Relaxed structures: amorphous SiO2/HfO2 with an oxide layer of 75% Te and 25% B

Each slab has the added oxide between SiO2 below and HfO2 above. Learned potentials melted, quenched and relaxed it. DFT then relaxed only its middle, for up to 12 steps.

A slab (B2Hf24O111Si24Te6), relaxed in r2SCAN:
167
Lattice="10.5 0 0 0 10.5 0 0 0 30" pbc="T T F"
O 8.882 0.385 5.178
O 0.942 1.291 5.272
O 3.593 0.827 5.405
O 0.524 9.231 5.401
O 6.196 0.616 5.491
O 0.556 6.672 5.633
Si 10.387 0.167 5.758
O 2.601 3.229 5.914
Si 7.65 1.052 6.024
Si 2.325 1.642 6.014
O 7.774 2.646 5.971
O 9.667 4.363 6.13
O 2.803 8.039 6.137
O 5.389 7.23 6.32
Si 1.197 8.036 6.254
Si 4.857 0.524 6.389
O 7.023 5.058 6.394
O 4.294 5.002 6.725
Si 0.125 5.529 6.699
Si 8.195 3.984 6.75
Si 5.708 5.776 6.982
Si 4.173 8.086 6.998
Si 2.924 4.26 7.129
O 4.696 9.592 7.09
O 10.269 0.291 7.369
O 1.544 5.079 7.359
O 7.701 0.554 7.576
O 2.305 1.253 7.618
O 4.858 1.587 7.647
O 9.619 6.216 7.793
O 0.794 8.129 7.851
O 8.339 3.732 8.347
O 8.791 8.791 8.273
Si 8.999 10.402 8.279
Si 3.509 1.893 8.524
O 3.242 3.494 8.534
O 3.883 7.493 8.492
Si 9.894 7.629 8.529
O 5.988 5.991 8.57
Si 5.108 7.021 9.491
O 9.251 0.522 9.719
O 5.913 8.351 9.942
O 3.577 1.159 9.956
Si 8.418 3.814 9.961
O 9.842 7.317 10.109
O 7.647 2.479 10.53
O 7.954 5.32 10.482
O 9.899 3.722 10.673
Te 2.405 10.305 10.746
O 4.636 6.283 10.828
Si 8.272 1.011 10.908
O 1.137 1.139 11.066
Si 8.785 6.595 11.117
O 7.185 10.34 11.092
Si 6.543 8.866 11.362
O 7.732 7.708 11.669
O 2.479 7.312 11.995
Si 3.671 6.228 12.121
Si 9.983 4.217 12.233
O 3.09 4.708 12.152
O 9.858 5.89 12.194
O 9.17 1.085 12.257
O 0.67 9.417 12.304
O 3.165 10.455 12.422
O 5.479 9.046 12.528
O 0.826 3.611 12.915
Te 0.404 0.687 12.966
O 8.71 3.693 13.078
Hf 1.037 7.542 13.417
Si 2.203 4.348 13.46
O 4.519 6.37 13.528
O 5.768 3.515 13.812
O 9.585 7.912 13.896
Hf 4.218 9.769 14.048
O 1.624 5.721 14.075
Te 7.347 4.592 14.199
O 4.613 1.173 14.331
Te 8.421 9.309 14.332
O 3.113 3.408 14.448
O 2.314 8.597 14.523
O 9.86 0.036 14.55
Si 4.624 2.731 14.722
Si 4.882 6.845 15.041
O 5.364 8.359 15.025
O 7.892 3.454 15.559
O 5.981 5.842 15.724
O 8.535 5.98 15.829
O 7.127 0.87 16.106
O 3.597 6.716 16.103
O 8.186 8.847 16.09
O 0.494 7.152 16.192
O 3.573 9.879 16.16
O 5.04 2.952 16.294
O 0.309 4.577 16.489
Si 9.956 6.001 16.601
Hf 2.093 8.336 16.574
Te 0.243 2.727 16.889
O 0.753 9.8 16.923
Hf 6.849 2.589 17.066
B 4.038 9.836 17.45
Hf 7.141 6.203 17.474
Hf 7.229 10.032 17.557
Te 3.689 5.366 17.707
O 1.8 2.74 17.915
O 5.277 9.958 17.878
O 9.3 0.066 18.024
B 10.421 9.795 17.959
O 9.345 6.107 18.134
O 7.333 4.369 18.194
O 2.284 6.564 18.235
O 9.512 2.849 18.299
O 5.18 6.267 18.308
O 7.514 8.032 18.303
O 2.995 9.381 18.289
O 7.183 1.329 18.637
O 0.218 9.044 19.127
Hf 8.892 1.176 19.816
O 3.209 4.552 19.826
Hf 9.011 4.672 19.791
Hf 8.881 7.942 19.824
Hf 1.904 2.723 19.988
Hf 2.033 9.918 20.012
O 0.573 1.117 20.069
O 3.228 1.077 20.066
O 0.55 4.24 20.128
Hf 1.718 6.16 20.205
O 7.687 6.261 20.219
O 10.36 6.672 20.325
O 7.971 9.824 20.257
O 8.071 2.943 20.426
O 2.663 8.014 20.514
O 5.239 2.814 21.383
O 5.189 9.79 21.41
O 5.148 6.334 21.458
O 8.655 1.043 21.91
O 2.74 2.86 21.94
O 8.715 4.712 21.896
O 8.627 8.051 21.893
Hf 4.27 1.072 21.956
Hf 4.279 4.548 21.975
O 2.687 6.055 21.998
Hf 4.227 8.07 21.97
O 2.717 9.964 21.991
Hf 7.163 2.814 22.259
Hf 7.162 6.318 22.258
Hf 7.163 9.815 22.262
O 6.273 1.065 22.884
O 0.248 2.805 22.915
O 6.274 4.566 22.877
O 0.247 6.311 22.918
O 6.272 8.065 22.885
O 0.247 9.809 22.927
Hf 9.685 1.063 23.631
Hf 9.686 4.564 23.619
Hf 9.685 8.063 23.627
O 3.325 1.061 23.805
O 3.327 4.565 23.803
O 3.329 8.063 23.815
Hf 1.998 2.81 23.852
Hf 1.999 6.312 23.854
Hf 2 9.809 23.857
O 8.471 2.813 23.978
O 8.469 6.307 23.974
O 8.468 9.809 23.984
O 0.959 1.063 24.7
O 0.96 4.558 24.691
O 0.958 8.058 24.699

A slab (B2Hf24O111Si24Te6), relaxed in r2SCAN:
167
Lattice="10.5 0 0 0 10.5 0 0 0 30" pbc="T T F"
O 8.595 2.858 5.383
O 10.207 0.818 5.647
O 0.786 3.398 5.559
O 5.875 2.416 5.704
O 2.65 5.409 5.721
O 3.262 2.797 5.857
O 3.583 8.041 5.931
O 1.741 9.798 5.923
Si 10.053 2.413 5.985
O 4.184 0.282 6.143
Si 7.246 3.088 6.284
Si 2.167 3.931 6.262
O 9.866 8.601 6.341
Si 4.482 1.883 6.388
O 5.073 6.066 6.495
Si 3.532 6.531 6.535
O 7.477 7.368 6.532
Si 3.209 9.513 6.518
Si 0.245 10.005 6.457
O 7.181 4.684 6.566
Si 6.567 6.095 7.069
Si 8.673 8.107 7.365
O 10.048 2.59 7.595
O 7.49 2.323 7.693
O 2.063 4.099 7.896
O 4.572 2.184 7.977
O 0.291 10.341 8.047
O 2.935 6.519 8.055
O 3.147 9.309 8.121
O 8.343 9.506 8.16
Si 8.811 2.454 8.615
O 8.938 7.068 8.634
O 6.499 6.269 8.69
Si 2.335 5.307 8.967
O 0.729 5.748 8.952
Si 9.527 10.202 9.057
O 9.047 1.153 9.519
Si 4.87 1.917 9.558
O 8.876 3.703 9.577
Si 10.139 6.578 9.744
Si 3.145 9.745 9.697
O 3.893 0.668 9.911
O 6.371 1.632 10.197
O 4.471 3.266 10.33
Si 6.396 6.104 10.287
O 9.614 9.333 10.351
O 1.701 9.891 10.448
O 2.606 4.942 10.484
O 3.916 8.623 10.611
O 4.865 5.919 10.749
O 0.657 7.498 10.698
O 7.013 4.752 10.927
O 9.42 5.755 10.941
Si 8.577 4.38 10.996
O 7.138 7.357 10.988
Si 4.049 4.586 11.134
Si 0.5 9.034 11.113
O 6.092 9.859 11.219
Si 6.708 0.81 11.585
Si 4.821 9.089 11.873
O 8.226 0.542 12.099
B 6.948 7.997 12.175
O 8.915 3.53 12.309
O 0.034 9.464 12.603
O 3.883 4.385 12.716
O 5.645 7.966 12.723
O 5.826 1.406 12.821
O 3.96 10.055 12.845
O 7.985 8.554 12.873
Si 8.964 9.877 13.008
O 3.296 2.119 13.1
Te 0.15 3.692 13.349
B 3.095 3.451 13.387
Si 4.393 1 13.492
O 10.31 1.962 14.041
O 2.132 3.856 14.241
O 9.098 10.284 14.548
O 9.801 4.582 14.724
O 4.499 0.861 15.09
O 9.438 7.613 15.139
O 1.694 0.571 15.379
Te 10.337 0.965 15.717
Te 7.604 7.416 15.732
Te 0.728 7.501 15.761
O 5.654 3.054 16.38
Te 3.301 0.39 16.613
Te 4.045 3.867 16.671
Hf 9.313 4.252 16.719
O 7.999 5.878 16.695
O 0.291 2.717 16.762
O 0.683 9.021 16.815
O 2.996 2.302 16.886
O 0.588 5.99 16.866
O 7.347 8.768 16.956
O 8.047 2.892 17.196
O 2.138 0.553 18.348
O 4.829 0.705 18.299
Hf 6.499 2.475 18.41
O 4.669 8.176 18.419
O 4.606 3.913 18.483
O 7.323 0.626 18.577
O 9.955 4.399 18.63
O 10.19 0.626 18.695
O 2.004 4.182 18.664
O 2.095 7.654 18.657
Hf 0.951 2.372 18.79
O 10.071 7.646 18.772
Hf 6.287 9.314 18.768
O 7.032 4.53 19.033
Hf 1.001 5.974 19.033
Hf 0.908 9.336 18.962
O 7.046 7.3 19.099
Si 6.601 5.899 19.77
Hf 3.63 7.783 20.039
Hf 3.754 0.685 20.106
Hf 8.774 0.659 20.106
O 2.449 2.286 20.243
O 7.746 2.432 20.186
Hf 3.496 4.051 20.194
Hf 8.813 4.128 20.274
Hf 8.829 7.677 20.276
O 7.752 9.39 20.271
O 2.497 9.5 20.322
O 2.62 5.921 20.369
O 10.288 2.529 20.524
O 5.146 5.926 20.484
O 4.992 2.407 20.558
O 5.09 9.518 20.571
O 10.315 5.895 20.677
O 10.25 9.398 20.653
O 7.793 5.886 20.898
O 3.924 0.678 22.284
O 9.175 0.683 22.278
O 3.921 4.181 22.282
O 9.169 4.183 22.279
O 3.923 7.681 22.285
O 9.172 7.675 22.282
O 1.2 0.676 22.48
O 6.452 0.678 22.471
O 1.198 4.178 22.484
O 6.448 4.178 22.472
O 1.2 7.671 22.483
O 6.45 7.678 22.473
Hf 0.085 2.427 22.766
Hf 5.334 2.427 22.763
Hf 0.084 5.925 22.772
Hf 5.334 5.928 22.762
Hf 0.087 9.425 22.765
Hf 5.333 9.428 22.766
Hf 2.671 0.675 23.869
Hf 7.921 0.678 23.861
Hf 2.672 4.175 23.87
Hf 7.918 4.177 23.863
Hf 2.671 7.674 23.872
Hf 7.919 7.676 23.864
O 3.964 2.426 24.235
O 9.212 2.429 24.234
O 3.967 5.928 24.238
O 9.213 5.926 24.243
O 3.965 9.43 24.241
O 9.213 9.43 24.232
O 1.523 2.426 24.296
O 6.771 2.427 24.289
O 1.525 5.925 24.302
O 6.772 5.928 24.287
O 1.523 9.424 24.295
O 6.772 9.428 24.29

A slab (B2Hf24O111Si24Te6), relaxed in r2SCAN:
167
Lattice="10.5 0 0 0 10.5 0 0 0 30" pbc="T T F"
O 8.186 3.61 5.446
O 2.804 2.815 5.464
O 5.684 2.677 5.612
O 4.209 0.537 5.675
O 9.304 6.249 5.702
O 7.726 0.898 5.829
O 0.268 4.088 5.785
O 0.856 7.983 5.887
Si 4.201 2.12 6.037
Si 7.235 2.443 6.12
Si 9.264 4.665 6.119
O 8.827 8.846 6.128
O 6.186 9.282 6.108
O 3.549 8.567 6.195
Si 1.425 3.113 6.356
Si 9.853 7.605 6.438
Si 4.667 9.713 6.496
Si 7.643 9.903 6.521
O 0.707 1.694 6.75
Si 2.077 8.446 6.87
O 1.689 9.894 7.475
O 4.124 2.274 7.643
O 7.365 2.613 7.742
O 1.978 3.761 7.741
O 8.797 4.752 7.673
Si 0.971 0.713 8.033
O 2.145 7.383 8.103
O 10.065 7.369 8.065
O 4.688 10.034 8.084
O 7.71 10.076 8.132
Si 2.926 2.761 8.61
Si 7.881 3.848 8.66
O 10.11 0.345 8.795
O 6.43 4.588 8.905
O 1.993 1.491 9.04
Si 0.854 7.152 9.068
Si 8.64 10.445 9.383
Si 4.606 9.543 9.642
O 3.879 3.641 9.655
O 0.795 5.638 9.719
O 5.124 7.973 9.76
O 8.607 3.586 10.069
Si 5.388 4.153 10.074
O 7.966 1.149 10.181
O 0.692 8.179 10.309
O 3.039 6.294 10.44
O 8.608 9.228 10.446
O 3.173 9.408 10.46
O 5.311 0.171 10.616
Si 4.5 6.875 10.813
O 6.186 2.986 10.894
Si 7.755 2.523 10.964
Si 1.764 5.481 11.028
O 5.354 5.518 10.99
O 2.045 4.051 11.695
O 3.639 1.976 11.845
Si 0.644 7.938 11.912
Si 4.762 0.833 12.035
Si 8.346 8.915 12.015
O 7.178 7.777 12.126
Si 3.267 9.021 12.065
O 1.046 6.387 12.196
O 4.199 7.678 12.207
O 8.268 2.353 12.469
O 9.745 8.303 12.585
O 1.772 8.849 12.627
Si 2.905 3.125 12.764
O 4.01 10.165 12.89
O 8.07 10.245 12.878
O 5.966 1.264 12.998
O 8.488 5.63 13.261
Si 7.539 1.198 13.387
O 4.154 4.016 13.368
Te 6.886 6.596 13.664
O 1.983 2.55 13.941
B 4.973 3.519 14.376
Te 10.043 5.169 14.383
O 6.272 3.807 14.489
O 7.542 7.916 14.752
O 7.816 1.446 14.922
Te 0.009 0.112 15.181
O 4.376 2.623 15.301
O 9.227 3.821 15.3
O 9.94 6.563 15.576
O 2.157 4.553 15.814
Te 2.602 2.756 16.049
O 1.53 9.909 16.027
Hf 7.472 3.186 16.097
O 4.772 6.616 16.136
O 9.573 9.294 16.139
O 10.406 1.547 16.388
O 7.402 5.729 16.422
Te 2.911 6.576 16.444
Te 5.515 10.378 16.64
Hf 8.351 7.551 16.665
O 6.856 9.195 17.005
O 6.465 1.439 17.11
O 5.818 3.801 17.114
O 2.574 8.051 17.699
Hf 5.85 5.729 17.773
Hf 0.675 9.251 17.891
O 3.405 3.053 17.965
O 8.58 3.12 17.975
O 9.957 7.56 18.006
O 3.376 5.649 18.055
O 4.509 0.351 18.246
Hf 10.209 1.875 18.425
O 7.315 7.154 18.505
O 9.438 10.465 18.487
Hf 5.358 2.481 18.65
O 1.476 0.496 18.714
O 5.116 7.333 18.986
O 0.894 3.237 19.127
B 6.332 7.963 19.134
O 6.246 4.33 19.402
Hf 2.548 4.09 19.691
Hf 3.053 7.212 19.732
O 1.263 8.476 19.727
O 6.57 9.159 19.689
Hf 3.066 0.232 19.848
O 6.801 1.733 19.804
O 1.399 5.863 19.809
Hf 8.034 3.65 19.931
Hf 10.211 7.071 19.934
Hf 8.026 10.469 19.951
O 9.264 1.911 20.325
O 3.87 2.062 20.267
O 9.156 5.331 20.317
O 3.887 5.441 20.448
O 3.811 9.014 20.402
O 9.219 8.837 20.47
O 2.693 0.186 22.022
O 7.944 0.179 22.023
O 2.689 3.675 22.019
O 7.94 3.683 22.022
O 2.695 7.181 22.018
O 7.943 7.179 22.023
O 5.222 0.18 22.213
O 10.47 0.179 22.22
O 5.218 3.678 22.216
O 10.468 3.68 22.218
O 5.221 7.181 22.219
O 10.47 7.179 22.212
Hf 4.103 1.928 22.506
Hf 9.356 1.929 22.506
Hf 4.107 5.429 22.502
Hf 9.354 5.43 22.506
Hf 4.108 8.931 22.504
Hf 9.356 8.928 22.506
Hf 1.442 0.179 23.608
Hf 6.691 0.179 23.606
Hf 1.441 3.678 23.605
Hf 6.689 3.678 23.606
Hf 1.442 7.178 23.601
Hf 6.693 7.179 23.609
O 0.293 1.93 24.034
O 2.735 1.931 23.982
O 5.542 1.929 24.032
O 7.983 1.932 23.977
O 0.295 5.432 24.031
O 2.736 5.428 23.972
O 5.544 5.429 24.031
O 7.986 5.431 23.981
O 0.295 8.927 24.032
O 2.736 8.931 23.974
O 5.545 8.933 24.034
O 7.986 8.929 23.979

A slab (B2Hf24O111Si24Te6), relaxed in r2SCAN:
167
Lattice="10.5 0 0 0 10.5 0 0 0 30" pbc="T T F"
O 7.322 1.73 5.47
O 6.641 9.567 5.549
O 9.236 10.458 5.578
O 7.495 7.1 5.736
O 0.609 8.67 5.694
O 7.77 4.581 5.787
O 1.306 0.767 5.938
Si 7.697 0.242 6.022
O 10.034 6.24 6.001
O 4.83 7.526 6.137
O 2.22 6.694 6.195
Si 0.179 10.134 6.233
Si 6.352 8.117 6.282
O 3.028 2.708 6.408
Si 7.357 3.101 6.376
Si 8.454 5.959 6.378
O 4.219 4.967 6.498
Si 0.727 7.261 6.495
Si 3.73 6.478 6.762
O 5.844 3.1 6.994
Si 1.938 1.7 7.11
Si 4.263 3.494 7.164
O 8.655 2.882 7.305
O 7.672 0.173 7.656
O 0.671 2.4 7.911
O 6.643 8.289 7.864
O 0.143 10.117 7.863
O 8.443 6.073 8.011
O 0.541 7.594 8.096
O 2.887 0.908 8.197
O 3.634 6.554 8.359
Si 9.725 2.888 8.492
Si 7.491 9.409 8.665
O 3.903 3.24 8.757
Si 0.024 8.908 8.944
O 10.012 4.357 9.127
O 8.921 8.87 9.219
Si 3.439 1.799 9.443
Si 8.815 5.432 9.434
O 9.769 1.878 9.826
Si 3.554 6.095 9.925
O 5.04 5.494 10.039
O 6.77 10.072 9.95
O 7.536 4.653 10.072
O 1.042 9.177 10.131
O 4.644 1.086 10.251
O 2.328 5.06 10.286
O 2.133 1.903 10.39
O 9.263 6.606 10.437
Si 0.569 1.913 10.852
Si 5.866 0.337 11.034
Si 6.227 5.011 10.987
O 3.401 7.278 11.051
O 0.49 3.36 11.569
Si 1.49 4.647 11.643
O 5.656 3.72 11.736
Si 0.854 9.481 11.707
O 0.454 0.569 11.83
Si 9.821 6.898 11.928
O 6.555 6.161 12.025
O 5.36 9.688 12.032
O 6.574 1.402 12.066
O 0.583 5.925 12.064
O 10.166 8.47 12.146
O 2.227 9.117 12.478
Si 3.182 7.782 12.592
O 2.538 4.332 12.816
B 5.69 8.621 12.82
Si 5.781 2.6 12.859
O 8.71 6.489 13.043
B 7.236 6.767 13.065
O 6.934 8.166 13.13
O 4.292 2.098 13.284
O 4.587 8.03 13.355
O 2.536 6.738 13.623
Si 2.958 5.241 14.102
O 6.584 3.188 14.183
O 4.568 5.1 14.201
Te 3.136 1.115 14.482
O 10.034 4.053 14.53
O 7.02 6.035 14.503
Te 9.765 1.032 14.57
O 1.624 2.169 14.711
O 8.22 0.008 14.781
O 10.444 7.338 14.865
O 0.532 10.064 14.915
Hf 9.172 5.662 15.045
Te 6.028 4.623 15.41
O 2.243 4.827 15.459
O 4.071 1.58 16.01
Te 0.513 8.545 16.144
Hf 0.771 3.684 16.167
Te 6.681 10.197 16.173
O 9.914 1.831 16.259
O 2.38 8.37 16.265
O 7.837 4.78 16.418
O 10.27 5.392 16.74
O 7.818 8.909 16.937
O 7.274 1.246 16.986
O 2.05 2.939 17.674
O 5.257 9.932 17.816
O 4.619 7.09 17.981
O 10.167 3.365 18.138
Hf 3.468 8.681 18.051
Hf 8.928 1.622 18.25
Te 3.538 1.867 18.187
O 4.721 3.454 18.177
O 10.103 10.344 18.205
O 2.362 10.468 18.165
Hf 8.791 4.973 18.315
O 9.489 6.978 18.553
Hf 8.695 8.852 18.808
O 7.787 3.139 18.977
O 6.987 5.505 19.091
O 1.895 8.248 19.245
O 7.821 0.234 19.331
O 1.825 5.221 19.505
Hf 5.623 6.859 19.648
Hf 0.999 3.435 19.723
Hf 5.949 3.613 19.689
Hf 0.997 10.47 19.682
Hf 0.661 6.769 19.796
O 7.039 8.378 19.761
Hf 5.953 10.266 19.755
O 2.253 1.8 19.931
O 10.15 1.617 20.106
O 4.522 8.744 20.139
O 5.195 1.646 20.159
O 9.877 5.019 20.205
O 4.75 5.159 20.319
O 10.116 8.78 20.297
O 0.706 3.397 21.875
O 5.954 3.402 21.868
O 0.707 6.903 21.874
O 5.955 6.898 21.866
O 0.707 10.399 21.878
O 5.956 10.399 21.868
O 3.425 3.4 22.06
O 8.68 3.401 22.068
O 3.429 6.9 22.068
O 8.678 6.903 22.062
O 3.428 10.402 22.061
O 8.681 10.4 22.068
Hf 4.545 1.652 22.347
Hf 4.542 5.149 22.349
Hf 4.545 8.652 22.348
Hf 9.796 1.651 22.36
Hf 9.792 5.153 22.353
Hf 9.797 8.65 22.359
Hf 1.958 3.398 23.458
Hf 7.206 3.4 23.454
Hf 1.958 6.9 23.458
Hf 7.205 6.899 23.453
Hf 1.963 10.399 23.459
Hf 7.208 10.398 23.454
O 0.664 1.651 23.835
O 5.912 1.653 23.821
O 0.661 5.154 23.826
O 5.908 5.151 23.825
O 0.666 8.649 23.833
O 5.913 8.651 23.822
O 8.353 1.65 23.881
O 3.108 1.65 23.877
O 3.103 5.146 23.878
O 8.351 5.152 23.877
O 8.355 8.648 23.881
O 3.109 8.653 23.877

A slab (B2Hf24O111Si24Te6), relaxed in r2SCAN:
167
Lattice="10.5 0 0 0 10.5 0 0 0 30" pbc="T T F"
O 2.17 0.05 5.396
O 4.675 0.869 5.421
O 9.89 1.242 5.355
O 7.197 1.579 5.598
O 4.207 8.718 5.758
O 5.341 3.475 5.877
Si 0.76 0.581 6.049
Si 3.661 10.243 6.026
Si 5.706 1.906 6.141
O 4.379 6.017 6.135
O 2.787 3.875 6.238
Si 8.631 1.666 6.349
Si 4.265 4.461 6.59
Si 4.683 7.5 6.748
O 0.191 9.733 6.755
O 8.65 3.185 6.938
O 0.354 4.46 6.906
O 1.183 1.843 6.974
O 6.298 7.531 7.01
Si 1.56 3.396 7.185
O 8.454 5.859 7.313
Si 9.352 4.511 7.542
O 8.646 0.603 7.591
O 3.704 10.429 7.651
O 5.608 1.663 7.758
Si 7.62 7.162 7.897
O 8.622 8.437 7.894
Si 9.533 9.768 7.898
O 3.813 7.754 8.104
O 4.452 4.374 8.215
Si 4.726 0.668 8.681
O 2.054 3.38 8.73
O 9.582 4.357 9.138
Si 3.237 4.325 9.319
O 2.546 5.79 9.315
O 10.337 9.966 9.267
O 7.095 6.837 9.404
Si 3.3 7.198 9.517
O 5.679 10.092 9.454
O 3.846 1.415 9.809
O 0.024 6.749 10.084
O 2.243 8.148 10.293
Si 10.036 5.231 10.407
O 4.59 6.928 10.421
Si 6.161 6.941 10.732
O 3.786 4.017 10.799
Si 0.141 10.414 10.781
O 1.658 0.471 10.979
Si 0.906 7.671 11.11
Si 5.818 9.912 11.078
Si 3.216 0.849 11.209
O 9.476 0.972 11.17
O 7.62 3.043 11.312
O 0.607 4.464 11.357
O 8.787 5.444 11.383
O 6.382 8.418 11.424
O 6.882 0.503 11.621
O 0.117 9.002 11.61
O 6.367 5.602 11.653
O 4.297 10.184 11.664
Si 8.104 1.55 11.855
Si 7.586 4.555 11.945
O 3.228 2.009 12.331
Si 3.573 3.588 12.352
O 1.265 6.767 12.411
Si 1.053 5.18 12.779
O 2.453 4.456 13.103
O 4.878 3.807 13.299
O 8.459 1.713 13.408
O 7.786 4.412 13.562
O 0.052 5.012 14.019
O 4.458 6.51 14.184
Te 8.872 3.245 14.638
Te 5.237 4.882 14.888
O 7.175 2.691 15.444
Te 4.873 8.04 15.48
O 6.484 6.955 15.583
Te 9.99 6.276 15.944
O 3.778 4.521 16.045
O 8.847 4.791 16.047
O 3.303 10.057 16.156
O 3.561 7.297 16.559
B 7.216 2.176 16.712
O 0.778 0.822 16.789
O 8.587 7.183 17.035
Te 9.888 10.077 17.142
O 0.808 5.575 17.16
O 8.576 2.248 17.252
Si 6.968 6.891 17.262
O 0.446 8.573 17.299
Te 2.684 0.667 17.416
O 6.192 1.697 17.38
O 6.374 5.381 17.486
Hf 2.992 5.643 17.548
O 5.985 8.284 17.455
B 8.668 3.12 18.296
O 2.356 4.106 18.789
O 9.794 3.581 18.923
O 2.192 10.01 18.87
O 7.505 3.339 19.031
O 4.354 6.232 19.016
O 9.92 10.182 19.037
O 1.959 6.821 19.126
O 7.11 6.996 19.164
O 7.298 10.407 19.194
O 4.714 10.465 19.224
O 4.903 3.337 19.338
O 9.979 6.829 19.426
Hf 6.017 1.583 19.462
Hf 6.028 5.037 19.469
Hf 0.695 5.126 19.517
Hf 0.792 8.494 19.516
Hf 6.079 8.835 19.494
O 2.314 1.692 20.555
Hf 3.332 3.388 20.677
Hf 3.295 10.486 20.735
Hf 3.354 6.796 20.766
Hf 8.52 6.915 20.785
Hf 8.68 10.469 20.763
Hf 8.727 3.299 20.854
O 7.508 5.109 20.892
O 2.23 8.626 20.945
O 7.42 1.682 20.951
O 4.782 8.46 21.043
O 7.502 8.683 20.997
O 2.141 5.107 21.05
O 4.753 1.565 21.219
O 9.914 1.628 21.211
O 10.03 4.958 21.214
O 4.767 5.176 21.23
O 10.029 8.718 21.169
O 3.605 3.357 22.865
O 8.856 3.351 22.861
O 3.598 6.867 22.869
O 8.85 6.861 22.862
O 3.596 10.364 22.866
O 8.846 10.362 22.86
O 0.883 3.359 23.054
O 6.133 3.359 23.053
O 0.876 6.861 23.061
O 6.125 6.862 23.063
O 0.874 10.362 23.06
O 6.124 10.36 23.062
Hf 5.011 1.611 23.349
Hf 10.261 1.611 23.346
Hf 10.267 5.107 23.345
Hf 10.261 8.612 23.347
Hf 5.016 5.108 23.35
Hf 5.009 8.612 23.355
Hf 2.349 3.359 24.448
Hf 7.6 3.356 24.445
Hf 7.599 6.859 24.447
Hf 7.597 10.36 24.447
Hf 2.347 6.861 24.451
Hf 2.345 10.362 24.451
O 3.64 1.611 24.823
O 8.89 1.606 24.82
O 3.643 5.11 24.819
O 8.894 5.105 24.813
O 3.638 8.616 24.827
O 8.89 8.611 24.817
O 1.197 1.614 24.875
O 6.449 1.612 24.875
O 1.203 5.108 24.874
O 6.455 5.107 24.875
O 1.197 8.611 24.874
O 6.45 8.61 24.877
